Relaxed point defects in KMg2V4Si8O24 (C2/m)

Each is one defect in a periodic cell, named by the atoms that it adds and removes. Nearby atoms may have rearranged, and its site needn't be the most stable one. Unless it was free, the lattice is the bulk crystal's, which may come from another functional.

One O vacancy (K4Mg8O95Si32V16, net moment 1.6 μB), relaxed in r2SCAN:
155
Lattice="0 -9.0299 0 10.582 0 -0.0003 11.298 13.5448 19.4132" pbc="T T T"
K 10.578 -4.515 0.01
O 5.315 0 1.548
O 1.325 -6.764 1.621
O 3.97 -6.78 1.609
O 6.615 -6.758 1.59
O 9.26 -6.782 1.615
O 2.669 -4.515 1.629
O 7.954 -4.515 1.602
O 1.325 -2.266 1.621
O 6.615 -2.272 1.59
O 3.97 -2.25 1.609
O 9.26 -2.248 1.615
O 10.605 0 1.612
Si 2.653 -6.034 2.239
Si 7.94 -6.027 2.231
Si 2.653 -2.996 2.239
Si 7.94 -3.003 2.231
Si 5.304 -1.501 2.203
Si 10.585 -1.512 2.244
Si 5.304 1.501 2.203
Si 10.585 1.512 2.244
O 2.657 -6.027 3.844
O 7.909 -6.023 3.827
O 10.6 -4.515 3.829
O 2.657 -3.003 3.844
O 7.909 -3.007 3.827
O 5.312 -1.468 3.798
O 10.585 -1.514 3.839
O 5.312 1.468 3.798
O 10.585 1.514 3.839
O 2.7 0 3.885
O 8.007 0 3.865
O 5.256 -4.515 3.981
Mg 12.277 -4.515 4.884
V 4.466 -3.082 4.941
V 4.466 3.082 4.941
Mg 7.045 -4.515 5.021
V 9.717 -3.174 4.972
V 7.092 -1.33 4.964
V 12.375 -1.331 4.99
Mg 4.416 0 4.991
Mg 9.707 0 4.996
V 7.092 1.33 4.964
V 12.375 1.331 4.99
V 9.717 3.174 4.972
O 8.8 -4.515 5.976
O 6.179 0 5.963
O 11.455 0 5.99
O 11.544 -3.013 6.051
O 6.214 -2.945 6.062
O 3.572 -1.511 6.083
O 8.859 -1.534 6.055
O 3.572 1.511 6.083
O 8.859 1.534 6.055
O 6.214 2.945 6.062
O 11.544 3.013 6.051
Si 6.22 -2.984 7.71
Si 11.51 -3.001 7.703
Si 8.862 -1.518 7.702
Si 14.153 -1.51 7.729
Si 8.862 1.518 7.702
Si 14.153 1.51 7.729
Si 6.22 2.984 7.71
Si 11.51 3.001 7.703
O 12.875 -2.343 8.245
O 10.228 -2.188 8.226
O 8.783 0 8.223
O 10.228 2.188 8.226
O 12.875 2.343 8.245
O 6.124 4.515 8.195
O 11.43 4.515 8.233
O 7.582 -2.326 8.252
O 4.931 -2.189 8.259
O 14.061 0 8.27
O 4.931 2.189 8.259
O 7.582 2.326 8.252
O 10.437 0 11.193
O 15.728 0 11.193
O 9.02 2.205 11.169
O 14.311 2.204 11.17
O 11.666 2.311 11.169
O 16.956 2.311 11.17
O 7.79 4.515 11.191
O 13.083 4.515 11.193
O 11.666 6.719 11.169
O 16.956 6.719 11.17
O 9.02 6.825 11.169
O 14.311 6.826 11.17
Si 10.372 1.52 11.709
Si 15.663 1.52 11.71
Si 7.727 2.995 11.708
Si 13.017 2.995 11.709
Si 7.727 6.035 11.708
Si 13.017 6.035 11.709
Si 10.372 7.51 11.709
Si 15.663 7.51 11.71
O 10.37 1.537 13.358
O 15.66 1.537 13.359
O 13.015 2.978 13.358
O 18.307 2.978 13.357
O 10.414 4.515 13.448
O 15.703 4.515 13.447
O 13.015 6.052 13.358
O 18.307 6.052 13.357
O 10.37 7.493 13.358
O 15.66 7.493 13.359
O 13.059 9.03 13.448
O 18.35 9.03 13.447
V 12.145 1.336 14.438
V 17.437 1.336 14.437
V 9.5 3.179 14.437
V 14.791 3.179 14.438
Mg 12.176 4.515 14.424
Mg 17.467 4.515 14.421
V 9.5 5.851 14.437
V 14.791 5.851 14.438
V 12.145 7.694 14.438
V 17.437 7.693 14.437
Mg 9.53 9.03 14.421
Mg 14.821 9.03 14.424
O 13.888 4.515 15.539
O 19.179 4.515 15.537
O 11.242 9.03 15.537
O 16.534 9.03 15.539
O 11.297 2.999 15.584
O 16.588 2.999 15.581
O 11.297 6.031 15.584
O 16.588 6.031 15.581
O 13.942 7.515 15.584
O 19.235 7.514 15.582
O 13.942 10.545 15.584
O 19.235 10.546 15.582
Si 11.298 3.001 17.18
Si 16.589 3.002 17.177
Si 11.298 6.029 17.18
Si 16.589 6.028 17.177
Si 13.943 7.517 17.18
Si 19.235 7.516 17.178
Si 13.943 10.543 17.18
Si 19.235 10.544 17.178
O 11.283 4.515 17.808
O 16.573 4.515 17.803
O 12.624 6.764 17.809
O 15.27 6.781 17.806
O 17.915 6.766 17.804
O 20.56 6.78 17.807
O 13.93 9.03 17.809
O 19.219 9.03 17.805
O 12.624 11.295 17.809
O 15.27 11.279 17.806
O 17.915 11.294 17.804
O 20.56 11.28 17.807
K 16.6 9.03 19.347
K 13.934 4.515 19.389
K 19.249 4.515 19.393
